Relaxed structures: NiTeBr

In NiTeBr, a fraction x of the Ni atoms was replaced by Al. Every composition used one cell of 12 atoms with 4 of these sites, and the atoms and the lattice relaxed.

NiTeBr (P-1), relaxed in rev-vdW-DF2 (VASP):
{"group": "P-1", "cell": {"a": 3.642, "b": 6.595, "c": 6.628, "alpha": 116.83, "beta": 105.86, "gamma": 90.01}, "sites": [["Br", "2i", 0.1278, 0.4595, 0.254], ["Ni", "2i", 0.2508, 0.2503, 0.5014], ["Te", "2i", 0.3698, 0.0327, 0.7413]]}

AlTeBr (P-1), relaxed in rev-vdW-DF2 (VASP):
{"group": "P-1", "cell": {"a": 4.092, "b": 6.996, "c": 7.198, "alpha": 78.88, "beta": 73.49, "gamma": 90.0}, "sites": [["Al", "2i", 0.1811, 0.1063, 0.6378], ["Br", "2i", 0.1208, 0.3879, 0.7582], ["Te", "2i", 0.3781, 0.1371, 0.2437]]}
